Relaxed crystal structures

Lu2NiIrO6 (P21/c), relaxed in r2SCAN+U:
{"group": "P2_1/n", "cell": {"a": 5.215, "b": 5.62, "c": 7.522, "beta": 90.89}, "sites": [["Lu", "4e", 0.97, 0.0814, 0.2536], ["Ni", "2b", 0.5, 0, 0], ["Ir", "2c", 0.5, 0, 0.5], ["O", "4e", 0.1348, 0.4505, 0.2472], ["O", "4e", 0.6787, 0.309, 0.0639], ["O", "4e", 0.1764, 0.1964, 0.9329]]}

NiTcO3 (R-3), relaxed in r2SCAN+U:
{"group": "R-3", "cell": {"a": 5.136, "c": 14.074}, "sites": [["Tc", "3a", 0, 0, 0], ["Tc", "3b", 0, 0, 0.5], ["Ni", "6c", 0, 0, 0.3056], ["O", "18f", 0.0393, 0.3484, 0.0779]]}
